Relaxed structures from a DFT study of the reaction Si-O + H2O → Si-OH + H-O of one molecule with one Si-O bond in amorphous Zn2SiO4

They can include metastable forms, forms that only their symmetry keeps from distorting, and reference structures, such as a clean host or a free molecule. Many lattices were held, and may come from another functional. Learned potentials proposed many of the starting structures, and made any amorphous part.

A cell of the film after the gas was taken out (64 O, 16 Si and 32 Zn atoms), relaxed in r2SCAN+rVV10:
112
Lattice="10.7586 0.0829 0.1027 0.0851 10.853 0.1202 0.1073 0.1251 11.2043" pbc="T T T"
O 0.286 7.705 0.245
O 8.779 3.257 0.371
Zn 0.773 4.307 0.59
Zn 3.406 7.186 0.642
O 5.321 7.729 0.572
Zn 2.421 1.885 0.931
Zn 5.342 1.079 0.962
Zn 7.04 6.909 1.02
O 7.323 0.558 1.224
O 4.398 4.846 1.269
Si 8.342 10.059 1.282
O 2.05 5.914 1.397
O 1.852 0.128 1.573
Si 3.029 9.802 1.571
Si 9.12 3.346 1.935
O 4.531 10.331 1.913
O 7.54 8.796 1.966
O 2.167 3.433 2.122
Zn 0.868 7.434 2.127
Zn 6.028 4.079 2.22
O 10.208 4.539 2.197
Si 3.062 4.84 2.207
Zn 5.598 8.809 2.271
O 9.551 10.219 2.351
O 5.107 2.358 2.465
O 2.602 8.485 2.477
Zn 0.272 0.277 2.604
O 6.698 5.877 2.608
O 9.949 2.05 2.689
O 7.728 3.204 2.784
Zn 7.996 1.22 3.058
Zn 0.564 3.291 3.332
O 3.305 5.276 3.713
O 5.216 7.732 3.837
O 10.595 8.004 3.774
Zn 8.769 8.808 3.759
Si 4.974 1.718 3.933
O 3.547 0.995 4.005
Si 6.4 6.613 4.043
O 6.274 0.66 4.11
Zn 3.313 7.82 4.245
O 1.101 0.319 4.395
O 7.759 7.372 4.559
O 8.55 10.566 4.92
Si 2.603 0.151 5.042
O 0.6 3.799 5.123
O 5.161 2.739 5.158
O 6.098 5.526 5.198
O 1.821 7.013 5.166
Si 0.346 7.687 5.219
Zn 2.121 5.062 5.266
O 3.277 9.499 5.303
Si 7.048 0.158 5.527
Zn 10.282 0.151 5.645
O 8.705 4.056 5.74
Zn 6.851 3.424 5.899
Zn 8.363 6.032 5.887
O 10.181 6.708 6.117
O 0.217 9.091 6.055
Si 10.158 3.498 6.291
O 2.807 0.845 6.497
O 7.252 1.424 6.542
O 10.048 1.877 6.46
O 6.237 9.972 6.471
O 3.197 4.289 6.641
Zn 4.721 5.515 6.586
Zn 3.87 2.509 6.661
Zn 4.483 9.117 6.802
O 3.988 7.247 7.247
O 5.923 4.242 7.507
O 10.55 4.19 7.727
O 7.982 5.946 7.824
Zn 8.774 1.528 7.933
Zn 10.696 6.109 7.876
Zn 5.848 0.366 8.052
Zn 10.835 9.063 8.089
O 1.823 5.97 8.286
O 9.283 10.204 8.314
O 4.637 1.871 8.413
Zn 2.231 4.084 8.37
Zn 2.841 0.367 8.469
Si 7.057 4.76 8.518
Si 2.855 7.196 8.456
O 1.78 2.249 8.603
O 1.936 8.555 8.575
O 4.455 9.956 8.623
O 7.983 3.48 8.888
O 10.038 7.533 9.117
Zn 7.771 7.189 9.294
O 7.318 0.656 9.363
O 7.064 8.931 9.421
O 9.932 1.919 9.491
Si 8.213 10.082 9.525
Si 0.748 1.671 9.711
Zn 9.73 3.92 9.679
O 3.655 3.902 9.83
O 6.49 5.593 9.811
O 3.745 6.998 9.836
O 1.276 10.95 9.789
Si 4.5 2.513 9.916
Zn 5.004 8.802 10.07
Zn 1.401 9.181 10.428
Zn 4.748 5.328 10.5
O 10.752 5.426 10.46
Zn 7.713 2.242 10.558
Si 10.176 6.949 10.655
O 5.866 2.752 10.788
O 3.807 1.367 10.874
O 8.969 9.934 10.975
O 0.968 2.539 11.1
O 8.647 6.875 11.138
O 3.14 9.254 11.284

A cell of the film with the gas or its products, at a minimum along the reaction's path (2 H, 65 O, 16 Si and 32 Zn atoms), relaxed in r2SCAN+rVV10:
115
Lattice="10.739 0.0169 0.0039 0.0152 11.0686 -0.0798 0.0043 -0.0804 10.8331" pbc="T T T"
Zn 6.074 8.076 0.122
Si 3.318 3.788 0.197
Si 2.851 6.914 0.162
O 10.423 8.879 0.185
O 3.512 0.14 0.27
O 8.345 7.136 0.265
O 3.497 5.408 0.391
O 9.501 2.942 0.454
Si 7.387 0.09 0.635
O 6.415 1.391 0.601
Zn 0.676 2.475 0.788
Zn 10.397 10.65 0.915
O 10.634 6.357 1.037
Si 9.702 7.69 1.023
O 6.5 9.868 0.99
Zn 3.325 9.324 1.087
Zn 4.563 1.246 1.43
Zn 7.474 5.815 1.511
O 6.643 4.065 1.603
O 2.306 7.535 1.568
O 8.669 0.255 1.66
O 3.669 3.119 1.688
O 0.94 4.118 1.941
O 6.101 7.203 1.875
Zn 8.304 3.101 2.089
Si 10.639 5.316 2.279
O 1.431 1.553 2.46
O 9.091 4.885 2.609
O 9.38 8.122 2.569
O 2.852 10.291 2.616
Zn 5.054 4.273 2.654
Zn 6.106 9.838 2.884
O 0.212 10.412 2.907
O 5.396 0.641 3.119
Si 1.61 0.157 3.245
Zn 2.058 3.211 3.208
O 4.191 5.909 3.312
Zn 2.371 6.602 3.288
Si 5.372 7.052 3.311
Zn 8.9 11.037 3.509
O 7.758 1.963 3.633
O 0.512 6.057 3.6
O 4.829 8.55 3.684
Zn 0.148 8.572 3.771
Si 6.201 1.681 4.074
Zn 8.123 7.861 4.13
O 5.369 3.063 4.155
O 6.621 6.498 4.173
O 7.538 9.737 4.183
Zn 3.399 9.647 4.436
O 1.904 8.12 4.554
O 2.118 0.266 4.787
O 10.662 3.352 4.866
O 2.459 3.741 4.988
Zn 10.042 5.239 5.043
O 9.552 0.731 5.285
Zn 8.909 2.537 5.314
O 8.962 6.701 5.455
O 10.067 9.239 5.483
O 6.257 0.969 5.571
Zn 4.249 3.501 5.63
Zn 7.229 5.703 5.795
Si 1.111 3.634 5.962
O 8.008 3.96 6.122
O 3.268 6.544 6.071
Si 2.322 7.879 6.137
Zn 6.89 9.869 6.055
Si 9.868 10.63 6.289
O 3.218 9.225 6.422
O 6.613 8.032 6.482
Zn 2.146 0.647 6.635
O 5.262 4.832 6.66
O 0.631 5.011 6.668
Zn 10.033 7.64 6.692
O 4.087 1.891 6.79
Si 5.474 1.085 7.039
O 1.408 2.508 7.087
O 1.17 7.701 7.221
O 8.479 10.497 7.22
Si 4.055 5.767 7.266
O 0.37 10.931 7.271
O 5.375 10.616 7.435
Zn 6.983 3.876 7.718
Si 6.339 7.431 7.928
O 6.447 1.952 8.008
O 3.075 4.784 8.086
O 7.252 6.069 8.099
O 4.743 7.004 8.111
Zn 3.978 9.433 8.207
Zn 8.04 1 8.507
Zn 3.211 2.819 8.458
Zn 0.487 1.406 8.558
Zn 1.159 5.303 8.566
O 9.656 7.905 8.563
O 2.568 0.929 8.697
O 9.536 2.23 8.711
Zn 8.412 9.265 8.96
O 6.605 8.49 9.121
Zn 0.781 8.318 9.214
Zn 8.856 6.274 9.298
O 10.112 4.777 9.365
O 2.334 9.559 9.359
H 6.336 5.621 9.532
O 7.692 3.823 9.585
Si 9.268 3.448 9.775
O 1.783 6.717 9.794
O 8.129 10.875 9.942
Si 2.323 0.016 10.02
O 4.499 3.194 10.02
O 1.952 3.226 10.324
O 6.018 5.828 10.434
H 5.071 5.596 10.534
O 0.834 0.49 10.589
Zn 6.298 3.108 10.694
O 4.068 7.931 10.697

A cell of the film after the reaction (2 H, 65 O, 16 Si and 32 Zn atoms), relaxed in r2SCAN+rVV10:
115
Lattice="10.739 0.0169 0.0039 0.0152 11.0686 -0.0798 0.0043 -0.0804 10.8331" pbc="T T T"
Si 3.337 3.645 0.122
O 3.616 0.068 0.216
Si 3.071 6.687 0.199
O 10.101 8.956 0.162
Zn 6.317 8.183 0.253
O 9.461 2.87 0.411
O 8.217 7.073 0.366
O 6.502 1.375 0.609
O 3.632 5.195 0.579
Si 7.548 0.14 0.682
Zn 0.667 2.613 0.823
Zn 10.505 10.716 0.84
Zn 3.127 9.212 0.974
O 10.607 6.461 1.086
Si 9.568 7.718 1.065
O 6.707 9.901 1.097
O 6.555 4.095 1.424
Zn 4.612 1.12 1.453
O 3.688 2.878 1.526
O 2.508 7.388 1.568
O 8.819 0.323 1.712
Zn 7.458 5.78 1.72
O 5.948 7.035 1.776
Zn 8.265 3.159 1.948
O 0.824 4.161 2.101
Zn 4.878 4.276 2.424
Si 10.57 5.434 2.365
O 1.205 1.521 2.466
O 2.903 10.347 2.523
O 9.031 4.945 2.612
O 9.311 8.143 2.61
O 0.3 10.214 2.844
Zn 6.185 9.891 2.97
Si 1.595 0.114 3.184
O 5.539 0.685 3.15
Zn 2.384 6.47 3.328
Si 5.364 7.027 3.289
O 4.211 5.868 3.442
O 7.906 2.132 3.533
Zn 9.073 10.902 3.493
O 0.466 6.225 3.642
O 4.903 8.557 3.643
Zn 1.265 3.072 3.653
Zn 0.234 8.352 3.811
Si 6.353 1.849 3.947
O 5.45 3.182 3.96
O 6.676 6.543 4.118
Zn 8.212 7.807 4.186
O 7.642 9.715 4.219
Zn 3.4 9.609 4.305
O 2.095 8.002 4.626
O 2.071 0.294 4.711
O 2.419 3.761 5.057
O 0.035 3.304 5.228
O 9.602 0.682 5.282
Zn 8.898 2.496 5.33
Zn 4.268 3.488 5.397
O 6.596 1.338 5.486
O 10.165 9.197 5.47
O 8.967 6.684 5.59
Zn 9.819 5.013 5.719
Zn 7.066 5.903 5.908
Zn 7.07 9.775 6.046
O 8.075 4.071 6.157
Si 2.495 7.934 6.235
O 3.209 9.425 6.325
Si 9.908 10.574 6.29
Si 1.369 3.668 6.361
O 3.507 6.667 6.446
Zn 2.072 0.341 6.592
O 4.228 1.852 6.595
O 5.32 4.768 6.581
O 6.691 7.974 6.585
Zn 10.153 7.624 6.735
Si 5.69 1.22 6.833
O 0.54 4.893 7.078
O 5.699 10.716 7.089
O 1.504 2.258 7.255
O 1.283 7.813 7.254
O 8.571 10.421 7.26
O 0.37 10.848 7.337
Si 4.012 5.419 7.356
O 2.857 4.28 7.49
Zn 6.953 3.932 7.708
Zn 4.195 9.903 7.942
O 6.493 1.992 8.009
Si 6.37 7.75 8.136
Zn 3.338 2.443 8.295
O 6.905 6.208 8.418
O 4.761 8.127 8.377
Zn 8.018 0.914 8.482
O 2.919 0.321 8.561
Zn 0.352 1.348 8.592
O 9.444 2.287 8.635
O 9.772 7.703 8.62
O 4.441 5.619 8.907
Zn 1.11 4.948 9.005
H 5.413 5.713 9.025
Zn 0.893 8.012 9.239
Zn 8.862 9.269 9.236
O 7.013 8.653 9.31
Zn 8.661 6.253 9.356
H 4.431 7.916 9.421
O 9.961 4.799 9.528
O 7.588 3.861 9.586
Si 9.147 3.429 9.773
O 4.391 2.974 9.851
O 1.96 6.469 9.857
O 2.013 9.365 10.031
Si 2.381 10.933 9.97
O 8.338 10.976 10.001
O 1.867 3.379 10.272
O 0.946 0.672 10.437
Zn 6.189 3.014 10.589
O 4.245 7.743 10.671

A cell of the film after the gas was taken out (64 O, 16 Si and 32 Zn atoms), relaxed in r2SCAN+rVV10:
112
Lattice="10.739 0.0169 0.0039 0.0152 11.0686 -0.0798 0.0043 -0.0804 10.8331" pbc="T T T"
Si 2.94 6.889 0.122
Zn 6.077 8.16 0.137
O 3.528 0.135 0.236
Si 3.352 3.806 0.165
O 10.384 8.883 0.179
O 8.297 7.121 0.317
O 3.564 5.4 0.384
O 9.524 2.921 0.486
O 6.439 1.403 0.616
Si 7.398 0.094 0.655
Zn 0.714 2.495 0.788
Zn 10.412 10.652 0.931
Si 9.674 7.7 1.032
O 6.509 9.88 1.04
O 10.619 6.378 1.066
Zn 3.314 9.317 1.055
Zn 4.559 1.256 1.401
O 6.646 4.125 1.544
O 2.381 7.514 1.533
O 8.678 0.245 1.68
O 3.675 3.114 1.66
Zn 7.544 5.847 1.715
O 5.943 7.033 1.682
O 0.949 4.144 1.962
Zn 8.289 3.104 2.06
Si 10.647 5.336 2.312
O 1.446 1.561 2.462
Zn 5.04 4.289 2.59
O 9.365 8.156 2.575
O 2.858 10.292 2.59
O 9.101 4.882 2.651
Zn 6.093 9.906 2.934
O 0.222 10.417 2.917
O 5.378 0.683 3.115
Si 1.625 0.16 3.236
Zn 2.082 3.219 3.204
Si 5.347 7.033 3.192
Zn 2.363 6.607 3.272
O 4.18 5.894 3.351
Zn 8.867 -0.008 3.613
O 7.754 1.991 3.613
O 0.498 6.092 3.632
O 4.839 8.537 3.581
Zn 0.157 8.573 3.783
O 6.679 6.528 3.988
Si 6.194 1.726 4.062
O 5.371 3.113 4.125
Zn 8.15 7.921 4.158
O 7.503 9.762 4.246
Zn 3.412 9.63 4.404
O 1.928 8.138 4.55
O 2.147 0.258 4.774
O 10.646 3.361 4.868
O 2.449 3.755 4.987
Zn 9.959 5.216 5.091
O 9.508 0.736 5.314
Zn 8.885 2.556 5.317
O 8.912 6.716 5.468
O 10.036 9.23 5.476
O 6.269 1.023 5.552
Zn 4.247 3.515 5.615
Zn 7.125 5.748 5.719
Si 1.1 3.644 5.959
O 8.01 4.029 6.085
O 3.266 6.57 6.108
Si 2.328 7.903 6.142
Zn 6.856 9.78 6.129
Si 9.841 10.616 6.296
O 3.246 9.242 6.417
O 6.543 7.921 6.514
Zn 2.136 0.631 6.619
O 5.272 4.875 6.6
O 0.611 5.006 6.691
Zn 10.015 7.616 6.71
O 4.107 1.902 6.784
Si 5.509 1.117 7.021
O 1.395 2.492 7.061
O 1.153 7.755 7.202
O 8.467 10.453 7.247
Si 4.053 5.753 7.273
O 0.354 10.922 7.261
O 5.412 10.635 7.42
Zn 7.039 3.962 7.745
O 6.486 1.99 7.986
O 3.074 4.727 8.036
Si 6.326 7.333 7.994
O 7.256 6.012 8.171
O 4.735 6.927 8.198
Zn 3.984 9.451 8.213
Zn 3.231 2.788 8.444
Zn 8.03 0.981 8.522
Zn 0.479 1.412 8.527
Zn 1.17 5.242 8.602
O 9.657 7.839 8.594
O 2.551 0.917 8.678
O 9.525 2.214 8.742
Zn 8.449 9.228 8.997
O 6.623 8.442 9.143
Zn 0.791 8.268 9.218
O 10.13 4.756 9.407
Zn 8.814 6.219 9.357
O 2.319 9.554 9.354
O 7.713 3.843 9.636
Si 9.278 3.433 9.811
O 1.836 6.69 9.776
Si 2.314 0.013 10.01
O 4.507 3.145 9.997
O 8.111 10.847 9.955
O 1.965 3.255 10.311
O 0.841 0.494 10.602
O 4.101 7.964 10.632
Zn 6.291 3.117 10.67
